Relaxed structures from a DFT study of the hcp Ru(0001) / 7.3 C atoms per nm² / CsCl-type NiAl(110) junction

They can include metastable forms and reference structures, such as a clean host or a free molecule. Learned potentials proposed many of the starting structures, and made any amorphous part.

The stack (35 Al, 6 C, 35 Ni and 62 Ru atoms), relaxed in r2SCAN under constraints:
138
Lattice="7.0848 0 0 2.4468 11.5406 0 0 0 33" pbc="T T F"
Ru 3.029 0.592 6.5
Ru 0.493 1.479 6.5
Ru 5.041 2.367 6.5
Ru 2.504 3.255 6.5
Ru 7.052 4.143 6.5
Ru 4.515 5.03 6.5
Ru 1.979 5.918 6.5
Ru 6.527 6.806 6.5
Ru 3.99 7.694 6.5
Ru 8.538 8.581 6.5
Ru 6.001 9.469 6.5
Ru 3.465 10.357 6.5
Ru 8.013 11.244 6.5
Ru 0.003 0 8.635
Ru 4.551 0.888 8.635
Ru 2.014 1.776 8.635
Ru 6.562 2.663 8.635
Ru 4.026 3.551 8.635
Ru 1.489 4.439 8.635
Ru 6.037 5.327 8.635
Ru 3.5 6.214 8.635
Ru 8.048 7.102 8.635
Ru 5.512 7.99 8.635
Ru 2.975 8.878 8.635
Ru 7.523 9.765 8.635
Ru 4.986 10.653 8.635
Ru 0.484 1.469 10.729
Ru 4.507 5.034 10.732
Ru 1.978 5.917 10.741
Ru 3.029 0.583 10.759
Ru 5.032 2.373 10.774
Ru 2.505 3.258 10.753
Ru 7.058 4.143 10.763
Ru 6.536 6.803 10.759
Ru 3.975 7.697 10.764
Ru 8.535 8.587 10.754
Ru 6.012 9.484 10.755
Ru 3.469 10.382 10.761
Ru 8.018 11.236 10.764
Ru 5.5 8.011 12.838
Ru 7.06 0.002 12.911
Ru 4.536 0.911 12.934
Ru 2.014 1.764 12.853
Ru 6.564 2.648 12.861
Ru 3.984 3.493 12.9
Ru 6.145 5.365 12.878
Ru 3.448 6.262 12.88
Ru 2.978 8.872 12.877
Ru 1.476 4.405 12.969
Ru 8.034 7.092 12.992
Ru 7.494 9.758 12.959
Ru 4.956 10.688 13.021
C 4.569 5.055 14.041
C 7.818 8.462 14.524
C 2.116 0.415 14.624
C 7.65 3.608 14.62
C 4.258 8.456 14.619
C 5.377 1.664 14.691
Ru 0.49 1.607 15.089
Ru 3.363 1.93 15.142
Ru 7.632 5.542 15.134
Ru 2.426 7.602 15.127
Ru 6.069 9.255 15.1
Ru 3.314 10.31 15.107
Ru 7.917 11.284 15.121
Ru 5.621 3.652 15.184
Ru 5.106 6.652 15.22
Ru 3.047 4.836 15.306
Al 6.687 7.497 17.065
Ni 4.285 8.336 17.147
Al 9.011 9.149 17.101
Al 4.485 10.79 17.217
Ni 6.783 0.059 17.283
Al 4.306 0.852 17.251
Al 6.572 2.525 17.321
Ni 4.135 3.333 17.319
Al 1.738 4.082 17.268
Ni 6.478 5.038 17.343
Al 4.173 5.823 17.344
Ni 1.838 6.502 17.312
Ni 1.896 1.686 17.403
Ni 6.776 9.984 17.396
Al 3.09 7.478 19.22
Ni 7.841 8.278 19.192
Al 5.492 9.096 19.235
Ni 3.162 9.91 19.212
Ni 3.096 0.043 19.283
Al 0.71 0.854 19.327
Ni 5.417 1.701 19.291
Al 3.053 2.517 19.332
Ni 7.751 3.335 19.324
Al 5.382 4.17 19.311
Ni 3.009 4.986 19.318
Al 7.751 5.809 19.294
Ni 5.447 6.664 19.273
Al 7.929 10.773 19.295
Ni 6.595 0.031 21.329
Al 4.241 0.864 21.311
Ni 1.881 1.668 21.324
Al 6.596 2.505 21.318
Ni 4.238 3.349 21.327
Al 1.877 4.16 21.322
Ni 6.613 4.977 21.322
Al 4.26 5.823 21.294
Ni 1.907 6.646 21.279
Al 6.648 7.47 21.283
Ni 4.293 8.278 21.263
Al 1.939 9.102 21.269
Ni 6.667 9.94 21.291
Al 4.313 10.74 21.287
Ni 3.045 0.037 23.315
Al 0.689 0.862 23.315
Ni 5.419 1.686 23.315
Al 3.063 2.51 23.315
Ni 0.708 3.334 23.315
Al 5.437 4.159 23.315
Ni 3.081 4.983 23.315
Al 7.811 5.807 23.315
Ni 5.455 6.632 23.315
Al 3.1 7.456 23.315
Ni 7.829 8.28 23.315
Al 5.473 9.105 23.315
Ni 3.118 9.929 23.315
Al 7.847 10.753 23.315
Ni 6.587 0.037 25.332
Al 4.232 0.862 25.332
Ni 1.876 1.686 25.332
Al 6.606 2.51 25.332
Ni 4.25 3.334 25.332
Al 1.895 4.159 25.332
Ni 6.624 4.983 25.332
Al 4.268 5.807 25.332
Ni 1.913 6.632 25.332
Al 6.642 7.456 25.332
Ni 4.287 8.28 25.332
Al 1.931 9.105 25.332
Ni 6.66 9.929 25.332
Al 4.305 10.753 25.332

The stack (34 Al, 6 C, 34 Ni and 65 Ru atoms), relaxed in r2SCAN under constraints:
139
Lattice="7.0848 0 0 2.4468 11.5406 0 0 0 33" pbc="T T F"
Ru 3.029 0.592 6.5
Ru 0.493 1.479 6.5
Ru 5.041 2.367 6.5
Ru 2.504 3.255 6.5
Ru 7.052 4.143 6.5
Ru 4.515 5.03 6.5
Ru 1.979 5.918 6.5
Ru 6.527 6.806 6.5
Ru 3.99 7.694 6.5
Ru 8.538 8.581 6.5
Ru 6.001 9.469 6.5
Ru 3.465 10.357 6.5
Ru 8.013 11.244 6.5
Ru 0.003 0 8.635
Ru 4.551 0.888 8.635
Ru 2.014 1.776 8.635
Ru 6.562 2.663 8.635
Ru 4.026 3.551 8.635
Ru 1.489 4.439 8.635
Ru 6.037 5.327 8.635
Ru 3.5 6.214 8.635
Ru 8.048 7.102 8.635
Ru 5.512 7.99 8.635
Ru 2.975 8.878 8.635
Ru 7.523 9.765 8.635
Ru 4.986 10.653 8.635
Ru 3.029 0.594 10.75
Ru 5.036 2.378 10.75
Ru 2.506 3.269 10.735
Ru 0.487 1.488 10.754
Ru 7.052 4.152 10.755
Ru 4.516 5.03 10.768
Ru 1.981 5.917 10.759
Ru 6.528 6.801 10.781
Ru 3.99 7.686 10.773
Ru 8.532 8.58 10.769
Ru 6.006 9.457 10.761
Ru 3.467 10.349 10.763
Ru 8.015 11.243 10.752
Ru 2.019 1.802 12.846
Ru 4.565 0.887 12.862
Ru 6.539 2.674 12.879
Ru 4.01 3.577 12.941
Ru 1.497 4.439 12.943
Ru 6.007 5.338 12.917
Ru 3.503 6.205 12.912
Ru 8.045 7.111 12.931
Ru 5.509 7.987 12.938
Ru 2.978 8.876 12.91
Ru 7.532 9.773 12.915
Ru 5 10.641 12.866
Ru 2.447 11.523 12.886
Ru 2.98 0.548 14.972
Ru 0.459 1.434 14.968
Ru 8.55 8.598 15.03
Ru 6.006 9.44 15.007
Ru 3.536 10.317 14.987
Ru 4.997 2.363 15.122
Ru 7.068 4.13 15.052
Ru 1.912 5.936 15.065
Ru 6.573 6.856 15.063
Ru 4.004 7.809 15.089
Ru 8.089 11.147 15.066
Ru 2.454 3.243 15.16
Ru 4.518 5.046 15.25
C 4.511 0.697 16.197
C 1.881 1.668 16.286
C 6.614 2.586 16.316
C 3.346 6.39 16.311
C 6.237 5.33 16.396
C 3.911 3.549 16.483
Al 7.234 8.685 17.29
Ni 4.789 9.348 17.321
Al 2.514 10.248 17.312
Al 2.514 4.801 17.415
Al 5.038 6.852 17.415
Al 2.598 0.222 17.49
Ni 7.474 6.258 17.5
Ni 2.548 7.698 17.454
Ni 0.352 1.317 17.566
Ni 7.111 3.861 17.596
Al 4.98 2.224 17.655
Ni 7.404 11.2 17.663
Ni 6.114 7.742 19.404
Al 3.77 8.618 19.437
Ni 8.482 9.457 19.368
Ni 3.81 11.103 19.423
Ni 3.797 1.177 19.543
Al 1.466 2.11 19.473
Ni 1.483 4.561 19.544
Al 6.178 5.271 19.463
Ni 3.791 6.133 19.483
Al 8.523 7.003 19.528
Al 6.128 10.2 19.465
Al 6.164 0.378 19.551
Ni 6.167 2.809 19.634
Al 3.812 3.683 19.568
Al 2.561 0.349 21.499
Ni 7.325 1.209 21.526
Ni 2.614 2.823 21.521
Al 7.361 3.682 21.543
Ni 5.004 4.495 21.535
Al 2.633 5.331 21.536
Ni 7.349 6.136 21.517
Al 4.992 6.967 21.487
Ni 2.647 7.799 21.5
Al 7.348 8.612 21.476
Ni 4.981 9.427 21.489
Al 2.633 10.256 21.482
Ni 7.349 11.075 21.517
Al 4.96 2.002 21.555
Al 6.126 0.37 23.526
Ni 3.77 1.195 23.526
Al 1.415 2.019 23.526
Ni 6.144 2.843 23.526
Al 3.788 3.668 23.526
Ni 1.433 4.492 23.526
Al 6.162 5.316 23.526
Ni 3.807 6.141 23.526
Al 8.536 6.965 23.526
Ni 6.18 7.789 23.526
Al 3.825 8.614 23.526
Ni 8.554 9.438 23.526
Al 6.199 10.262 23.526
Ni 3.843 11.087 23.526
Al 2.583 0.37 25.544
Ni 7.312 1.195 25.544
Al 4.957 2.019 25.544
Ni 2.601 2.843 25.544
Al 7.331 3.668 25.544
Ni 4.975 4.492 25.544
Al 2.62 5.316 25.544
Ni 7.349 6.141 25.544
Al 4.993 6.965 25.544
Ni 2.638 7.789 25.544
Al 7.367 8.614 25.544
Ni 5.012 9.438 25.544
Al 2.656 10.262 25.544
Ni 7.385 11.087 25.544

One of the parted halves (7 Al, 6 C, 7 Ni and 65 Ru atoms), relaxed in r2SCAN with the first 26 atoms held:
85
Lattice="7.0848 0 0 2.4468 11.5406 0 0 0 33" pbc="T T F"
Ru 3.029 0.592 6.5
Ru 0.493 1.479 6.5
Ru 5.041 2.367 6.5
Ru 2.504 3.255 6.5
Ru 7.052 4.143 6.5
Ru 4.515 5.03 6.5
Ru 1.979 5.918 6.5
Ru 6.527 6.806 6.5
Ru 3.99 7.694 6.5
Ru 8.538 8.581 6.5
Ru 6.001 9.469 6.5
Ru 3.465 10.357 6.5
Ru 8.013 11.244 6.5
Ru 0.003 0 8.635
Ru 4.551 0.888 8.635
Ru 2.014 1.776 8.635
Ru 6.562 2.663 8.635
Ru 4.026 3.551 8.635
Ru 1.489 4.439 8.635
Ru 6.037 5.327 8.635
Ru 3.5 6.214 8.635
Ru 8.048 7.102 8.635
Ru 5.512 7.99 8.635
Ru 2.975 8.878 8.635
Ru 7.523 9.765 8.635
Ru 4.986 10.653 8.635
Ru 3.035 0.59 10.75
Ru 6.518 6.802 10.734
Ru 8.534 8.592 10.74
Ru 0.5 1.477 10.75
Ru 5.032 2.372 10.768
Ru 2.51 3.256 10.767
Ru 7.051 4.143 10.764
Ru 4.513 5.027 10.751
Ru 1.985 5.906 10.759
Ru 3.996 7.681 10.756
Ru 6.003 9.468 10.783
Ru 3.471 10.361 10.752
Ru 8.019 11.242 10.787
Ru 4.605 0.906 12.909
Ru 2.056 1.844 12.903
Ru 6.515 2.737 12.905
Ru 1.543 4.455 12.936
Ru 6.011 5.258 12.897
Ru 3.471 6.197 12.944
Ru 8.083 7.052 12.857
Ru 5.459 8.025 12.901
Ru 3.002 8.808 12.879
Ru 7.478 9.82 12.931
Ru 5.024 10.597 12.924
Ru 9.483 11.523 12.925
Ru 4.039 3.598 13.014
C 6.468 6.803 14.116
C 3.138 0.609 14.204
C 0.451 1.531 14.154
C 8.469 8.617 14.182
C 3.44 10.284 14.228
Ru 5.542 3.835 15.148
Ru 3.015 4.78 15.135
Ru 1.039 3.036 15.234
Ru 7.558 5.532 15.235
Ru 2.48 7.338 15.211
Ru 3.612 2.184 15.312
Ru 4.924 6.526 15.297
Ru 6.019 1.238 15.39
Ru 6.914 8.35 15.449
Ru 4.466 9.1 15.415
Ru 1.491 0.32 15.457
Ru 8.923 10.116 15.499
Ru 6.516 10.949 15.486
C 1.761 5.114 16.808
Ni 2.927 0.983 17.445
Ni 5.187 2.634 17.362
Ni 7.393 4.091 17.373
Ni 3.16 6.147 17.401
Al 0.505 1.748 17.545
Al 2.847 3.43 17.49
Al 5.288 5.128 17.46
Al 7.746 6.872 17.453
Ni 5.38 7.631 17.501
Al 3.005 8.52 17.513
Ni 7.721 9.316 17.611
Al 5.37 10.09 17.624
Ni 3.036 10.897 17.568
Al 5.287 0.186 17.668

One of the parted halves (28 Al and 28 Ni atoms), relaxed in r2SCAN with the first 28 atoms held:
56
Lattice="7.0848 0 0 2.4468 11.5406 0 0 0 33" pbc="T T F"
Al 1.732 0.207 23.58
Ni 6.462 1.031 23.58
Al 4.106 1.855 23.58
Ni 1.751 2.68 23.58
Al 6.48 3.504 23.58
Ni 4.124 4.328 23.58
Al 1.769 5.153 23.58
Ni 6.498 5.977 23.58
Al 4.143 6.801 23.58
Ni 1.787 7.626 23.58
Al 6.516 8.45 23.58
Ni 4.161 9.274 23.58
Al 8.89 10.099 23.58
Ni 6.535 10.923 23.58
Al 5.275 0.207 25.597
Ni 2.919 1.031 25.597
Al 0.564 1.855 25.597
Ni 5.293 2.68 25.597
Al 2.937 3.504 25.597
Ni 7.667 4.328 25.597
Al 5.311 5.153 25.597
Ni 2.956 5.977 25.597
Al 7.685 6.801 25.597
Ni 5.329 7.626 25.597
Al 2.974 8.45 25.597
Ni 7.703 9.274 25.597
Al 5.348 10.099 25.597
Ni 2.992 10.923 25.597
Al 1.733 0.205 19.485
Al 4.108 1.853 19.484
Al 6.482 3.502 19.486
Al 1.771 5.151 19.484
Al 4.144 6.799 19.487
Al 6.519 8.449 19.484
Al 8.892 10.095 19.487
Ni 6.463 1.027 19.667
Ni 1.753 2.679 19.668
Ni 4.126 4.326 19.667
Ni 6.5 5.974 19.667
Ni 1.789 7.622 19.668
Ni 4.164 9.271 19.667
Ni 6.538 10.922 19.667
Al 5.276 0.206 21.564
Ni 2.921 1.032 21.595
Al 0.566 1.854 21.563
Ni 5.296 2.679 21.595
Al 2.938 3.504 21.564
Ni 7.665 4.327 21.598
Al 5.31 5.153 21.564
Ni 2.956 5.978 21.597
Al 7.686 6.8 21.563
Ni 5.333 7.627 21.596
Al 2.974 8.449 21.564
Ni 7.701 9.273 21.596
Al 5.348 10.1 21.564
Ni 2.992 10.922 21.598

One of the parted halves (5 C and 65 Ru atoms), relaxed in r2SCAN with the first 26 atoms held:
70
Lattice="7.0848 0 0 2.4468 11.5406 0 0 0 33" pbc="T T F"
Ru 3.029 0.592 6.5
Ru 0.493 1.479 6.5
Ru 5.041 2.367 6.5
Ru 2.504 3.255 6.5
Ru 7.052 4.143 6.5
Ru 4.515 5.03 6.5
Ru 1.979 5.918 6.5
Ru 6.527 6.806 6.5
Ru 3.99 7.694 6.5
Ru 8.538 8.581 6.5
Ru 6.001 9.469 6.5
Ru 3.465 10.357 6.5
Ru 8.013 11.244 6.5
Ru 0.003 0 8.635
Ru 4.551 0.888 8.635
Ru 2.014 1.776 8.635
Ru 6.562 2.663 8.635
Ru 4.026 3.551 8.635
Ru 1.489 4.439 8.635
Ru 6.037 5.327 8.635
Ru 3.5 6.214 8.635
Ru 8.048 7.102 8.635
Ru 5.512 7.99 8.635
Ru 2.975 8.878 8.635
Ru 7.523 9.765 8.635
Ru 4.986 10.653 8.635
Ru 0.499 1.479 10.734
Ru 5.026 2.371 10.745
Ru 2.5 3.263 10.746
Ru 7.052 4.159 10.744
Ru 4.516 5.033 10.749
Ru 1.977 5.916 10.728
Ru 6.527 6.813 10.743
Ru 3.988 7.697 10.743
Ru 8.54 8.585 10.746
Ru 6 9.467 10.729
Ru 8.013 11.246 10.73
Ru 3.026 0.587 10.754
Ru 3.47 10.352 10.753
Ru 6.539 2.651 12.849
Ru 0.012 0.003 12.93
Ru 4.549 0.866 12.892
Ru 2.026 1.753 12.937
Ru 6.02 5.337 12.94
Ru 3.513 6.234 12.911
Ru 8.049 7.112 12.943
Ru 2.971 8.874 12.932
Ru 4.016 3.57 12.964
Ru 1.499 4.439 12.955
Ru 5.517 7.974 12.961
Ru 7.542 9.766 12.956
Ru 4.963 10.692 12.983
Ru 6.157 1.189 15.027
Ru 0.897 3.016 15.005
Ru 5.58 3.824 15.044
Ru 7.005 8.308 15.002
Ru 1.504 0.344 15.138
Ru 3.604 2.082 15.1
Ru 7.626 5.666 15.073
Ru 4.971 6.541 15.055
Ru 2.465 7.301 15.082
Ru 4.581 9.186 15.09
Ru 9.037 10.088 15.06
Ru 6.511 10.846 15.076
Ru 2.951 4.691 15.195
C 4.676 0.79 16.104
C 6.045 5.361 16.092
C 2.974 8.845 16.086
C 1.931 1.893 16.382
C 2.4 3.185 16.443

One of the parted halves (35 Al, 1 C and 35 Ni atoms), relaxed in r2SCAN with the first 28 atoms held:
71
Lattice="7.0848 0 0 2.4468 11.5406 0 0 0 33" pbc="T T F"
Al 1.732 0.207 23.58
Ni 6.462 1.031 23.58
Al 4.106 1.855 23.58
Ni 1.751 2.68 23.58
Al 6.48 3.504 23.58
Ni 4.124 4.328 23.58
Al 1.769 5.153 23.58
Ni 6.498 5.977 23.58
Al 4.143 6.801 23.58
Ni 1.787 7.626 23.58
Al 6.516 8.45 23.58
Ni 4.161 9.274 23.58
Al 8.89 10.099 23.58
Ni 6.535 10.923 23.58
Al 5.275 0.207 25.597
Ni 2.919 1.031 25.597
Al 0.564 1.855 25.597
Ni 5.293 2.68 25.597
Al 2.937 3.504 25.597
Ni 7.667 4.328 25.597
Al 5.311 5.153 25.597
Ni 2.956 5.977 25.597
Al 7.685 6.801 25.597
Ni 5.329 7.626 25.597
Al 2.974 8.45 25.597
Ni 7.703 9.274 25.597
Al 5.348 10.099 25.597
Ni 2.992 10.923 25.597
C 1.732 0.208 17.109
Al 0.567 1.863 17.432
Al 5.343 10.092 17.432
Al 5.274 0.207 17.464
Ni 3.147 1.229 17.534
Al 2.979 3.597 17.456
Al 5.322 5.174 17.465
Al 7.674 6.781 17.465
Al 2.931 8.358 17.456
Ni 2.764 10.726 17.534
Ni 5.327 2.686 17.648
Ni 7.651 4.299 17.648
Ni 5.344 7.656 17.648
Ni 7.668 9.268 17.648
Ni 2.956 5.977 17.654
Al 1.732 0.207 19.458
Ni 1.764 2.668 19.545
Ni 4.147 9.287 19.545
Ni 6.477 1.015 19.564
Al 4.144 1.879 19.59
Al 6.494 3.5 19.57
Ni 4.134 4.333 19.583
Al 1.768 5.147 19.551
Ni 6.498 5.977 19.575
Al 4.143 6.808 19.551
Ni 1.777 7.621 19.583
Al 6.502 8.455 19.57
Al 8.852 10.076 19.59
Ni 6.519 10.939 19.565
Ni 2.908 1.025 21.541
Ni 3.003 10.929 21.541
Al 5.274 0.207 21.571
Al 0.567 1.857 21.556
Ni 5.295 2.7 21.592
Al 2.929 3.503 21.569
Ni 7.66 4.341 21.58
Al 5.308 5.157 21.579
Ni 2.956 5.977 21.562
Al 7.688 6.797 21.579
Ni 5.336 7.613 21.58
Al 2.982 8.452 21.569
Ni 7.701 9.254 21.593
Al 5.344 10.098 21.556

One of the parted halves (4 C and 65 Ru atoms), relaxed in r2SCAN with the first 26 atoms held:
69
Lattice="7.0848 0 0 2.4468 11.5406 0 0 0 33" pbc="T T F"
Ru 3.029 0.592 6.5
Ru 0.493 1.479 6.5
Ru 5.041 2.367 6.5
Ru 2.504 3.255 6.5
Ru 7.052 4.143 6.5
Ru 4.515 5.03 6.5
Ru 1.979 5.918 6.5
Ru 6.527 6.806 6.5
Ru 3.99 7.694 6.5
Ru 8.538 8.581 6.5
Ru 6.001 9.469 6.5
Ru 3.465 10.357 6.5
Ru 8.013 11.244 6.5
Ru 0.003 0 8.635
Ru 4.551 0.888 8.635
Ru 2.014 1.776 8.635
Ru 6.562 2.663 8.635
Ru 4.026 3.551 8.635
Ru 1.489 4.439 8.635
Ru 6.037 5.327 8.635
Ru 3.5 6.214 8.635
Ru 8.048 7.102 8.635
Ru 5.512 7.99 8.635
Ru 2.975 8.878 8.635
Ru 7.523 9.765 8.635
Ru 4.986 10.653 8.635
Ru 0.498 1.482 10.74
Ru 5.036 2.361 10.743
Ru 2.502 3.257 10.742
Ru 7.047 4.15 10.736
Ru 4.518 5.032 10.747
Ru 1.979 5.917 10.724
Ru 6.523 6.808 10.745
Ru 3.988 7.7 10.736
Ru 8.54 8.582 10.748
Ru 6.003 9.466 10.727
Ru 3.464 10.353 10.746
Ru 8.007 11.253 10.741
Ru 3.026 0.595 10.761
Ru 4.544 0.896 12.931
Ru 6.563 2.68 12.917
Ru 4.025 3.549 12.948
Ru 1.501 4.438 12.933
Ru 6.034 5.321 12.93
Ru 8.04 7.109 12.946
Ru 5.518 7.979 12.95
Ru 2.974 8.88 12.907
Ru 2.449 11.539 12.932
Ru 2.03 1.764 12.96
Ru 3.509 6.214 12.954
Ru 7.544 9.753 12.951
Ru 4.981 10.674 12.95
Ru 2.984 4.773 15.006
Ru 7.004 8.308 15.002
Ru 1.482 0.244 15.061
Ru 6.138 1.193 15.059
Ru 0.947 3.028 15.057
Ru 5.529 3.814 15.068
Ru 7.641 5.64 15.076
Ru 4.989 6.55 15.059
Ru 2.461 7.316 15.078
Ru 4.581 9.177 15.093
Ru 9.02 10.079 15.067
Ru 6.508 10.841 15.071
Ru 3.547 2.104 15.153
C 4.648 0.794 16.114
C 1.875 1.782 16.112
C 6.043 5.335 16.093
C 2.98 8.854 16.096

One of the parted halves (35 Al, 2 C and 35 Ni atoms), relaxed in r2SCAN with the first 28 atoms held:
72
Lattice="7.0848 0 0 2.4468 11.5406 0 0 0 33" pbc="T T F"
Al 1.732 0.207 23.58
Ni 6.462 1.031 23.58
Al 4.106 1.855 23.58
Ni 1.751 2.68 23.58
Al 6.48 3.504 23.58
Ni 4.124 4.328 23.58
Al 1.769 5.153 23.58
Ni 6.498 5.977 23.58
Al 4.143 6.801 23.58
Ni 1.787 7.626 23.58
Al 6.516 8.45 23.58
Ni 4.161 9.274 23.58
Al 8.89 10.099 23.58
Ni 6.535 10.923 23.58
Al 5.275 0.207 25.597
Ni 2.919 1.031 25.597
Al 0.564 1.855 25.597
Ni 5.293 2.68 25.597
Al 2.937 3.504 25.597
Ni 7.667 4.328 25.597
Al 5.311 5.153 25.597
Ni 2.956 5.977 25.597
Al 7.685 6.801 25.597
Ni 5.329 7.626 25.597
Al 2.974 8.45 25.597
Ni 7.703 9.274 25.597
Al 5.348 10.099 25.597
Ni 2.992 10.923 25.597
C 2.11 1.845 16.204
C 1.559 0.673 16.367
Al 2.838 3.45 17.279
Al 7.662 6.811 17.449
Al 5.372 0.166 17.509
Al 7.488 1.992 17.51
Al 5.271 5.148 17.458
Al 2.964 8.429 17.462
Al 5.404 10.025 17.469
Ni 3.107 10.972 17.465
Ni 2.912 5.935 17.623
Ni 5.303 7.605 17.637
Ni 7.702 9.24 17.637
Ni 3.149 0.935 17.681
Ni 5.222 2.707 17.706
Ni 7.629 4.398 17.701
Ni 4.066 4.311 19.545
Al 4.112 6.801 19.535
Al 6.506 8.451 19.547
Ni 4.153 9.297 19.537
Al 8.925 10.121 19.498
Al 1.738 0.22 19.553
Ni 6.506 1.057 19.58
Al 4.105 1.862 19.614
Ni 1.727 2.712 19.561
Al 6.451 3.54 19.586
Al 1.745 5.178 19.568
Ni 6.462 6 19.582
Ni 1.776 7.646 19.566
Ni 6.544 10.931 19.551
Ni 7.704 9.3 21.534
Al 5.28 0.212 21.567
Ni 2.909 1.035 21.585
Al 0.566 1.867 21.578
Ni 5.292 2.688 21.582
Al 2.924 3.51 21.576
Ni 7.65 4.347 21.58
Al 5.286 5.158 21.567
Ni 2.946 5.985 21.563
Al 7.676 6.821 21.574
Ni 5.319 7.619 21.554
Al 2.972 8.459 21.559
Al 5.347 10.099 21.563
Ni 2.995 10.923 21.564

One of the parted halves (5 C and 65 Ru atoms), relaxed in r2SCAN with the first 26 atoms held:
70
Lattice="7.0848 0 0 2.4468 11.5406 0 0 0 33" pbc="T T F"
Ru 3.029 0.592 6.5
Ru 0.493 1.479 6.5
Ru 5.041 2.367 6.5
Ru 2.504 3.255 6.5
Ru 7.052 4.143 6.5
Ru 4.515 5.03 6.5
Ru 1.979 5.918 6.5
Ru 6.527 6.806 6.5
Ru 3.99 7.694 6.5
Ru 8.538 8.581 6.5
Ru 6.001 9.469 6.5
Ru 3.465 10.357 6.5
Ru 8.013 11.244 6.5
Ru 0.003 0 8.635
Ru 4.551 0.888 8.635
Ru 2.014 1.776 8.635
Ru 6.562 2.663 8.635
Ru 4.026 3.551 8.635
Ru 1.489 4.439 8.635
Ru 6.037 5.327 8.635
Ru 3.5 6.214 8.635
Ru 8.048 7.102 8.635
Ru 5.512 7.99 8.635
Ru 2.975 8.878 8.635
Ru 7.523 9.765 8.635
Ru 4.986 10.653 8.635
Ru 3.026 0.59 10.741
Ru 7.053 4.143 10.749
Ru 0.496 1.48 10.76
Ru 5.039 2.371 10.757
Ru 2.506 3.258 10.771
Ru 4.515 5.033 10.769
Ru 1.981 5.911 10.756
Ru 6.528 6.806 10.757
Ru 3.987 7.688 10.783
Ru 8.534 8.575 10.763
Ru 5.998 9.48 10.754
Ru 3.464 10.357 10.766
Ru 8.012 11.254 10.757
Ru 0.015 0.006 12.902
Ru 4.53 0.877 12.912
Ru 2.031 1.778 12.934
Ru 6.57 2.659 12.908
Ru 4.024 3.555 12.918
Ru 1.485 4.423 12.898
Ru 6.046 5.334 12.908
Ru 8.061 7.09 12.94
Ru 5.525 8 12.884
Ru 2.969 8.897 12.887
Ru 7.529 9.783 12.9
Ru 3.487 6.211 12.958
Ru 4.953 10.65 12.953
Ru 3.045 0.532 14.975
Ru 0.514 1.517 15.023
Ru 5.088 2.312 15.012
Ru 7.008 4.153 15.011
Ru 4.591 5.087 15.029
Ru 6.456 6.866 14.958
Ru 4.105 7.631 15.008
Ru 8.422 8.565 15.003
Ru 6.057 9.48 14.96
Ru 7.911 11.259 15.032
Ru 2.513 3.232 15.116
Ru 1.984 6.035 15.192
Ru 3.479 10.313 15.189
C 7.014 0.108 16.102
C 4.188 3.546 16.092
C 1.386 4.448 16.116
C 2.519 7.513 16.443
C 3.004 8.765 16.368

One of the parted halves (35 Al, 1 C and 35 Ni atoms), relaxed in r2SCAN with the first 28 atoms held:
71
Lattice="7.0848 0 0 2.4468 11.5406 0 0 0 33" pbc="T T F"
Al 1.732 0.207 23.58
Ni 6.462 1.031 23.58
Al 4.106 1.855 23.58
Ni 1.751 2.68 23.58
Al 6.48 3.504 23.58
Ni 4.124 4.328 23.58
Al 1.769 5.153 23.58
Ni 6.498 5.977 23.58
Al 4.143 6.801 23.58
Ni 1.787 7.626 23.58
Al 6.516 8.45 23.58
Ni 4.161 9.274 23.58
Al 8.89 10.099 23.58
Ni 6.535 10.923 23.58
Al 5.275 0.207 25.597
Ni 2.919 1.031 25.597
Al 0.564 1.855 25.597
Ni 5.293 2.68 25.597
Al 2.937 3.504 25.597
Ni 7.667 4.328 25.597
Al 5.311 5.153 25.597
Ni 2.956 5.977 25.597
Al 7.685 6.801 25.597
Ni 5.329 7.626 25.597
Al 2.974 8.45 25.597
Ni 7.703 9.274 25.597
Al 5.348 10.099 25.597
Ni 2.992 10.923 25.597
C 1.769 5.152 17.111
Al 2.933 3.496 17.431
Al 7.689 6.808 17.431
Al 5.264 0.186 17.465
Al 0.521 1.762 17.456
Ni 7.439 4.13 17.534
Al 5.311 5.153 17.463
Ni 3.184 6.175 17.534
Al 3.016 8.543 17.456
Al 5.358 10.119 17.465
Ni 2.934 1.06 17.648
Ni 5.258 2.673 17.648
Ni 5.365 7.632 17.648
Ni 7.689 9.245 17.648
Ni 2.992 10.923 17.654
Ni 1.737 2.692 19.545
Al 1.769 5.152 19.459
Ni 1.801 7.613 19.545
Al 1.733 0.213 19.551
Ni 6.452 1.026 19.583
Al 4.091 1.86 19.57
Al 6.442 3.481 19.59
Ni 4.108 4.344 19.564
Ni 6.514 5.961 19.564
Al 4.18 6.824 19.59
Al 6.531 8.445 19.57
Ni 4.171 9.279 19.583
Al 8.89 10.092 19.551
Ni 6.535 10.923 19.575
Ni 7.677 4.334 21.541
Ni 2.945 5.971 21.541
Al 5.278 0.203 21.579
Ni 2.926 1.019 21.58
Al 0.572 1.857 21.569
Ni 5.291 2.659 21.592
Al 2.934 3.503 21.556
Al 5.311 5.153 21.571
Al 7.688 6.802 21.556
Ni 5.332 7.646 21.592
Al 2.965 8.448 21.569
Ni 7.697 9.287 21.58
Al 5.345 10.103 21.579
Ni 2.992 10.923 21.562
